Relaxed structures from a DFT study of interstitial Cu at the As core of the 30° Shockley partial in GaAs (F-43m)

They can include metastable forms and reference structures, such as a clean host or a free molecule. Learned potentials proposed many of the starting structures, and made any amorphous part.

The defect in the dipole's cell (As288CuGa288, charge -1), relaxed in r2SCAN:
577
Lattice="21.4436 -19.6645 0.9696 20.3312 19.6645 -0.8532 0 0 16.0337" pbc="T T T"
As 12.5 9.415 -0.358
Ga 28.727 10.247 -0.292
As 17.195 6.132 -0.183
As 24.155 6.127 -0.153
Ga 19.515 6.942 -0.151
Ga 26.461 6.947 -0.207
As 19.491 9.396 -0.164
As 26.431 9.399 -0.212
Ga 14.832 10.221 -0.233
Ga 21.808 10.211 -0.159
As 14.857 12.68 -0.205
Ga 24.124 13.483 -0.157
As 21.916 2.854 -0.072
Ga 17.254 3.678 -0.117
Ga 24.22 3.675 -0.099
As 21.811 12.665 -0.124
Ga 17.188 13.49 -0.132
As 24.152 15.936 -0.081
Ga 15.124 0.41 0.047
Ga 22.028 0.402 0.045
As 17.251 15.945 -0.046
Ga 19.582 16.777 -0.02
As 12.845 -0.434 0.115
Ga 26.861 -2.857 0.237
Ga 8.859 -0.191 0.155
Ga 12.952 -2.885 0.273
As 29.295 -6.938 0.404
Ga 10.698 -6.189 0.449
As 10.679 -3.752 0.427
As 31.642 -3.585 0.395
Ga 31.623 -6.067 0.496
As 8.387 -6.981 0.589
Ga 6.122 -2.89 0.729
Ga 33.998 -2.806 0.861
As 6.286 -0.427 0.877
Ga 3.999 0.442 0.922
As 41.213 -0.425 1.104
Ga 38.929 0.413 1.163
As 4.255 2.888 1.204
As 34.158 -0.364 1.278
Ga 6.621 3.699 1.271
As 6.644 6.155 1.388
Ga 34.49 3.749 1.504
As 34.529 6.191 1.532
Ga 8.99 6.93 1.558
Ga 11.33 10.257 1.62
As 11.42 2.828 1.696
As 32.19 2.998 1.672
As 13.691 6.136 1.726
Ga 29.91 7.005 1.667
As 29.891 9.446 1.687
Ga 13.741 3.678 1.804
Ga 27.681 3.683 1.848
As 27.624 6.14 1.788
Ga 16.018 6.948 1.807
As 16.003 9.405 1.786
As 22.963 9.39 1.842
Ga 18.328 10.216 1.838
Ga 25.272 10.206 1.803
As 25.262 12.655 1.836
As 18.432 2.858 1.909
As 25.384 2.858 1.909
Ga 20.744 3.671 1.919
As 20.681 6.124 1.861
Ga 22.993 6.938 1.852
As 18.343 12.673 1.874
Ga 20.665 13.492 1.891
Ga 23.037 16.783 1.95
As 23.222 -0.419 2.046
As 30.041 -0.408 1.953
Ga 25.521 0.405 2.008
As 20.716 15.948 1.975
As 16.258 -0.412 2.089
Ga 11.767 0.429 2.136
Ga 18.56 0.407 2.055
As 18.732 -16.788 2.209
Ga 21.048 -15.961 2.177
As 21.045 -3.686 2.187
Ga 16.396 -2.863 2.205
Ga 23.357 -2.87 2.191
As 21.111 -13.504 2.253
Ga 16.501 -12.668 2.309
Ga 23.434 -12.688 2.265
As 16.505 -10.218 2.329
As 23.454 -10.23 2.292
Ga 18.814 -9.405 2.289
Ga 25.779 -9.417 2.338
As 18.792 -6.953 2.269
As 25.77 -6.959 2.309
Ga 14.149 -6.145 2.338
Ga 21.104 -6.139 2.256
As 14.101 -3.692 2.283
As 28.052 -3.679 2.285
Ga 30.372 -2.82 2.32
Ga 11.869 -9.41 2.446
Ga 28.094 -6.136 2.38
As 9.542 -0.534 2.396
Ga 32.167 0.658 2.373
As 30.454 -10.256 2.489
As 11.845 -6.959 2.458
As 32.793 -6.931 2.537
Ga 9.531 -2.996 2.467
Ga 7.236 -6.201 2.623
As 7.236 -3.762 2.693
Ga 35.135 -6.147 2.758
As 35.189 -3.69 2.843
Ga 37.545 -2.889 2.936
As 2.876 -0.414 2.942
Ga 0.577 0.417 3.018
Ga 7.344 0.444 2.99
As 37.783 -0.436 3.146
Ga 35.502 0.366 3.243
As 7.76 2.863 3.319
As 35.617 2.855 3.457
Ga 33.378 7 3.55
Ga 10.153 3.58 3.63
As 10.158 6.071 3.605
Ga 31.084 3.852 3.686
As 31.051 6.267 3.675
Ga 12.488 6.928 3.704
As 12.493 9.405 3.653
Ga 28.74 10.223 3.718
As 14.934 2.853 3.849
As 28.843 2.864 3.839
As 17.193 6.128 3.827
Ga 26.466 6.95 3.799
As 19.49 9.394 3.844
As 26.434 9.4 3.796
Ga 14.825 10.22 3.778
As 14.846 12.684 3.806
As 21.919 2.854 3.932
Ga 17.255 3.674 3.896
Ga 24.221 3.672 3.907
As 24.161 6.125 3.853
Ga 19.513 6.94 3.859
Ga 21.807 10.21 3.85
As 21.813 12.666 3.885
Ga 17.179 13.49 3.881
Ga 24.126 13.485 3.858
As 24.163 15.942 3.935
Ga 22.057 0.402 4.036
Ga 28.914 0.382 3.977
As 17.234 15.946 3.973
Ga 19.564 16.778 3.992
As 19.762 -0.417 4.052
As 26.63 -0.421 4.054
Ga 15.098 0.408 4.098
As 22.193 -16.784 4.174
Ga 17.58 -15.964 4.23
Ga 24.528 -15.96 4.183
As 17.575 -3.688 4.204
As 24.534 -3.693 4.219
Ga 19.877 -2.868 4.178
As 12.794 -0.43 4.216
As 17.643 -13.506 4.295
As 24.591 -13.501 4.273
Ga 19.955 -12.686 4.264
Ga 26.922 -12.681 4.347
As 19.97 -10.229 4.29
Ga 15.349 -9.408 4.342
Ga 22.287 -9.414 4.292
As 15.326 -6.96 4.324
As 22.27 -6.959 4.269
Ga 17.631 -6.14 4.271
Ga 24.59 -6.147 4.297
Ga 12.948 -2.883 4.293
Ga 26.85 -2.866 4.253
As 13.046 -10.226 4.417
As 26.952 -10.22 4.362
As 29.298 -6.933 4.412
As 31.656 -3.583 4.4
Ga 29.287 -9.407 4.465
Ga 10.684 -6.157 4.487
Ga 31.628 -6.066 4.502
As 10.654 -3.692 4.513
As 8.391 -6.998 4.607
Ga 6.148 -2.914 4.747
Ga 34.036 -2.844 4.852
Ga 32.249 0.653 4.855
As 6.293 -0.452 4.97
Ga 4.012 0.423 4.983
As 41.163 -0.421 5.116
Ga 38.871 0.415 5.194
As 4.235 2.88 5.223
As 34.369 -0.43 5.271
Ga 6.583 3.699 5.311
As 6.639 6.155 5.396
Ga 34.51 3.754 5.477
As 34.536 6.193 5.531
As 32.227 2.977 5.634
Ga 8.986 6.93 5.571
Ga 11.327 10.256 5.629
As 11.383 2.78 5.724
As 13.676 6.11 5.737
Ga 29.906 7.004 5.708
As 29.894 9.439 5.712
Ga 13.722 3.644 5.817
Ga 27.672 3.684 5.826
As 27.619 6.139 5.797
Ga 16.007 6.933 5.815
As 15.995 9.393 5.792
As 22.962 9.388 5.85
Ga 18.322 10.207 5.845
Ga 25.271 10.199 5.813
As 25.258 12.647 5.849
As 30.24 -0.35 5.949
As 18.445 2.857 5.915
As 25.377 2.856 5.917
Ga 20.753 3.672 5.927
As 20.685 6.124 5.868
Ga 22.996 6.936 5.857
As 18.338 12.663 5.879
Ga 20.658 13.485 5.898
Ga 18.613 0.408 6.043
Ga 25.486 0.402 6.043
As 20.705 15.94 5.977
Ga 23.021 16.778 5.96
As 16.331 -0.424 6.066
As 23.198 -0.424 6.067
As 18.718 -16.786 6.221
Ga 21.037 -15.958 6.19
As 21.044 -3.689 6.197
Ga 16.42 -2.877 6.204
Ga 23.354 -2.874 6.201
As 21.105 -13.502 6.263
Ga 16.507 -12.667 6.313
Ga 23.428 -12.682 6.277
As 16.508 -10.219 6.337
As 23.453 -10.224 6.302
Ga 18.816 -9.406 6.297
As 18.792 -6.955 6.277
As 25.776 -6.948 6.32
Ga 14.169 -6.166 6.337
Ga 21.103 -6.141 6.266
As 14.13 -3.715 6.274
As 28.075 -3.659 6.29
Ga 30.4 -2.782 6.319
Ga 11.624 0.375 6.265
Ga 11.884 -9.454 6.435
Ga 25.779 -9.407 6.354
As 11.877 -7.018 6.431
Ga 28.105 -6.121 6.388
As 30.45 -10.258 6.498
As 32.787 -6.932 6.548
Ga 7.232 -6.217 6.636
Ga 9.523 -3.008 6.618
As 7.226 -3.78 6.726
Ga 35.127 -6.147 6.776
As 35.169 -3.688 6.877
As 2.818 -0.419 6.944
Ga 37.519 -2.876 6.954
Ga 0.544 0.422 7.009
Ga 7.337 0.435 7.017
As 37.693 -0.416 7.188
As 9.512 -0.618 7.269
Ga 35.402 0.448 7.326
As 7.752 2.855 7.327
As 35.597 2.906 7.477
Ga 10.148 3.595 7.648
As 10.154 6.078 7.615
Ga 33.379 6.979 7.559
Ga 31.085 3.727 7.673
As 31.072 6.178 7.675
Ga 12.486 6.929 7.713
As 12.492 9.404 7.659
Ga 28.728 10.222 7.729
As 28.813 2.884 7.839
As 17.197 6.131 7.834
Ga 26.46 6.938 7.81
As 26.429 9.388 7.806
Ga 14.825 10.213 7.785
As 14.849 12.674 7.811
Ga 28.997 0.44 7.913
As 14.952 2.849 7.852
As 21.92 2.852 7.943
Ga 17.264 3.679 7.898
Ga 24.222 3.672 7.918
As 24.155 6.124 7.863
Ga 19.516 6.941 7.865
As 19.488 9.394 7.853
Ga 21.805 10.208 7.859
As 21.804 12.661 7.894
Ga 17.18 13.485 7.884
Ga 24.116 13.479 7.868
As 24.135 15.93 7.944
As 26.697 -0.41 8.033
As 17.236 15.94 7.969
Ga 19.563 16.775 7.997
As 12.972 -0.465 8.142
As 19.754 -0.418 8.073
Ga 15.217 0.409 8.061
Ga 22.046 0.4 8.058
As 22.184 -16.783 8.184
Ga 17.578 -15.956 8.246
Ga 24.516 -15.956 8.204
As 17.579 -3.693 8.216
As 24.541 -3.685 8.227
Ga 19.878 -2.87 8.189
As 17.639 -13.499 8.308
As 24.586 -13.499 8.283
Ga 19.952 -12.682 8.276
As 19.97 -10.225 8.3
Ga 22.287 -9.41 8.303
As 15.327 -6.97 8.337
As 22.273 -6.954 8.279
Ga 17.63 -6.145 8.282
Ga 24.593 -6.14 8.307
Ga 12.992 -2.926 8.29
Ga 26.86 -2.858 8.255
Ga 26.921 -12.693 8.366
As 13.041 -10.243 8.431
As 26.95 -10.229 8.373
Ga 15.346 -9.42 8.352
As 29.293 -6.936 8.422
As 31.641 -3.584 8.412
Ga 29.284 -9.411 8.476
Ga 10.735 -6.311 8.471
Ga 31.622 -6.066 8.514
As 10.761 -3.904 8.475
As 8.396 -7.011 8.613
Ga 6.102 -2.902 8.75
Ga 33.997 -2.805 8.877
As 6.131 -0.435 8.921
Ga 3.891 0.435 8.995
As 41.167 -0.425 9.111
Ga 38.896 0.416 9.173
As 4.22 2.879 9.238
As 34.161 -0.363 9.294
Ga 6.591 3.668 9.341
As 6.638 6.132 9.412
Ga 34.489 3.749 9.523
As 34.527 6.191 9.554
Ga 8.982 6.922 9.588
Ga 11.326 10.252 9.637
As 11.43 2.8 9.708
As 32.189 2.996 9.691
As 13.689 6.126 9.742
Ga 29.91 6.995 9.686
As 29.895 9.431 9.708
As 9.572 -0.632 9.818
Ga 13.745 3.667 9.817
As 27.623 6.134 9.806
Ga 16.016 6.943 9.823
As 15.999 9.4 9.802
Ga 25.273 10.205 9.818
As 18.443 2.858 9.925
As 25.383 2.856 9.927
Ga 20.751 3.674 9.934
Ga 27.68 3.679 9.866
As 20.684 6.125 9.877
Ga 22.995 6.939 9.868
As 22.963 9.39 9.858
Ga 18.323 10.211 9.855
As 18.333 12.667 9.89
As 25.266 12.653 9.851
Ga 20.652 13.485 9.908
As 30.041 -0.407 9.972
Ga 25.521 0.403 10.028
As 20.693 15.938 9.989
Ga 23.005 16.773 9.97
As 16.327 -0.421 10.095
As 23.222 -0.419 10.069
Ga 11.771 0.38 10.078
Ga 18.608 0.409 10.069
As 18.721 -16.786 10.228
Ga 21.036 -15.955 10.202
As 21.046 -3.686 10.208
Ga 16.426 -2.874 10.217
Ga 23.357 -2.87 10.211
As 21.104 -13.5 10.273
Ga 16.5 -12.669 10.329
Ga 23.427 -12.685 10.291
As 23.45 -10.227 10.313
Ga 18.814 -9.406 10.309
As 18.792 -6.954 10.29
As 25.768 -6.959 10.33
Ga 21.104 -6.139 10.276
As 14.142 -3.721 10.295
As 28.051 -3.678 10.303
Ga 30.371 -2.82 10.339
As 16.504 -10.219 10.351
Ga 25.777 -9.418 10.366
Ga 14.171 -6.171 10.35
Ga 28.092 -6.135 10.399
Ga 9.566 -3.029 10.414
Ga 32.169 0.656 10.393
As 30.448 -10.262 10.507
Ga 11.889 -9.47 10.462
As 11.888 -7.041 10.471
As 32.79 -6.935 10.554
Ga 7.24 -6.195 10.633
As 7.252 -3.758 10.698
Ga 35.131 -6.15 10.775
As 35.184 -3.692 10.86
Ga 7.453 0.364 10.851
Ga 37.539 -2.89 10.955
As 2.75 -0.429 10.961
Ga 0.493 0.424 11.035
As 37.779 -0.436 11.17
Ga 35.5 0.367 11.266
As 7.808 2.79 11.322
As 35.614 2.856 11.479
Ga 10.18 3.57 11.648
As 10.165 6.063 11.619
Ga 33.38 6.997 11.58
Ga 31.084 3.851 11.706
As 31.052 6.265 11.696
Ga 12.49 6.929 11.719
As 12.494 9.405 11.668
Ga 28.736 10.227 11.732
As 17.196 6.13 11.842
Ga 26.465 6.949 11.815
As 26.433 9.399 11.812
Ga 14.825 10.22 11.794
As 14.844 12.683 11.823
As 14.943 2.856 11.86
As 28.842 2.863 11.859
Ga 17.259 3.677 11.908
Ga 24.22 3.672 11.925
As 24.16 6.125 11.871
Ga 19.515 6.941 11.874
As 19.491 9.394 11.86
Ga 21.807 10.21 11.866
As 21.811 12.663 11.899
Ga 17.177 13.489 11.899
Ga 24.122 13.486 11.869
As 24.162 15.936 11.936
Ga 28.913 0.382 11.997
As 21.918 2.855 11.951
As 17.23 15.945 11.991
Ga 19.559 16.776 12.013
As 12.859 -0.443 12.128
As 19.762 -0.415 12.086
As 26.629 -0.421 12.075
Ga 15.134 0.409 12.06
Ga 22.057 0.403 12.063
As 22.18 -16.783 12.195
Ga 24.522 -15.959 12.225
As 17.577 -3.687 12.233
As 24.532 -3.691 12.239
Ga 19.878 -2.867 12.202
Ga 17.575 -15.963 12.251
As 17.64 -13.504 12.317
As 24.586 -13.502 12.295
Ga 19.951 -12.684 12.287
As 19.967 -10.227 12.311
Ga 22.284 -9.412 12.313
As 22.268 -6.957 12.29
Ga 17.631 -6.139 12.295
Ga 24.588 -6.144 12.317
Ga 12.964 -2.897 12.278
Ga 26.849 -2.865 12.272
Ga 26.928 -12.707 12.384
As 26.954 -10.237 12.382
Ga 15.349 -9.408 12.367
As 15.327 -6.96 12.355
As 29.297 -6.936 12.429
As 10.697 -3.774 12.434
As 31.656 -3.584 12.417
As 13.048 -10.232 12.458
Ga 29.285 -9.412 12.485
Ga 10.705 -6.212 12.457
Ga 31.627 -6.067 12.52
As 8.393 -6.995 12.616
Ga 6.131 -2.866 12.728
Ga 34.036 -2.845 12.872
As 6.266 -0.43 12.85
Ga 4.005 0.4 12.908
Ga 32.251 0.652 12.877
As 41.148 -0.424 13.156
Ga 38.863 0.413 13.226
As 4.255 2.852 13.232
As 34.371 -0.431 13.294
Ga 6.644 3.594 13.359
As 6.655 6.091 13.413
Ga 34.51 3.755 13.502
As 34.536 6.195 13.561
Ga 8.985 6.917 13.587
Ga 11.326 10.254 13.644
As 11.419 2.791 13.73
As 32.227 2.977 13.654
Ga 29.905 7.013 13.726
As 29.891 9.45 13.73
Ga 13.728 3.664 13.827
Ga 27.671 3.688 13.844
As 13.689 6.126 13.75
As 27.619 6.143 13.815
Ga 16.015 6.943 13.83
As 16.002 9.401 13.808
Ga 25.274 10.209 13.827
As 9.43 -0.571 13.89
As 18.438 2.859 13.934
As 25.377 2.858 13.936
Ga 20.748 3.672 13.944
As 20.684 6.125 13.885
Ga 22.996 6.939 13.874
As 22.964 9.391 13.866
Ga 18.327 10.212 13.862
As 18.344 12.667 13.896
As 25.266 12.657 13.857
Ga 20.664 13.489 13.912
As 30.241 -0.35 13.966
As 20.717 15.943 13.991
Ga 23.037 16.78 13.965
As 16.287 -0.413 14.09
As 23.195 -0.421 14.092
Ga 11.659 0.347 14.109
Ga 18.582 0.409 14.069
Ga 25.483 0.404 14.064
As 18.715 -16.787 14.24
Ga 21.034 -15.959 14.211
As 21.041 -3.686 14.221
Ga 16.403 -2.865 14.224
Ga 23.351 -2.872 14.222
As 21.105 -13.502 14.283
Ga 16.505 -12.664 14.336
Ga 23.428 -12.683 14.298
As 23.454 -10.224 14.32
Ga 18.814 -9.403 14.32
As 18.789 -6.951 14.303
As 25.777 -6.95 14.335
Ga 21.1 -6.139 14.287
As 14.109 -3.694 14.297
As 28.075 -3.66 14.307
Ga 30.4 -2.783 14.337
As 16.505 -10.215 14.363
Ga 25.781 -9.41 14.368
Ga 14.155 -6.147 14.358
Ga 28.105 -6.122 14.404
Ga 9.545 -2.945 14.448
As 30.451 -10.266 14.512
Ga 11.876 -9.425 14.468
As 11.858 -6.982 14.463
As 32.788 -6.934 14.564
Ga 7.233 -6.172 14.639
As 7.24 -3.736 14.705
Ga 35.128 -6.147 14.794
Cu 7.171 0.508 14.795
As 35.172 -3.688 14.896
As 2.87 -0.42 14.935
Ga 37.523 -2.878 14.976
Ga 0.586 0.416 15.026
As 37.699 -0.418 15.222
Ga 35.407 0.445 15.352
As 7.818 2.77 15.393
As 35.6 2.903 15.497
Ga 10.142 3.608 15.636
As 10.175 6.089 15.627
Ga 33.373 6.998 15.583
Ga 31.085 3.733 15.69
As 31.071 6.185 15.692
Ga 12.496 6.943 15.726
Ga 28.998 0.442 15.929
As 14.938 2.857 15.869
As 28.814 2.887 15.856
As 26.7 -0.409 16.05
As 19.728 -0.415 16.097
As 22.199 -16.786 16.194
Ga 24.535 -15.965 16.201
As 17.56 -3.682 16.239
As 24.542 -3.685 16.243
Ga 19.864 -2.866 16.21
Ga 17.58 -15.958 16.265
As 17.641 -13.501 16.326
As 24.595 -13.506 16.294
Ga 19.954 -12.683 16.295
As 19.972 -10.226 16.318
Ga 22.289 -9.41 16.32
As 22.274 -6.955 16.296
Ga 17.619 -6.136 16.303
Ga 24.594 -6.14 16.322
Ga 26.934 -12.703 16.361
As 26.955 -10.235 16.381
Ga 15.339 -9.405 16.373
As 15.312 -6.953 16.361
As 13.031 -10.218 16.461
Ga 29.287 -9.414 16.488
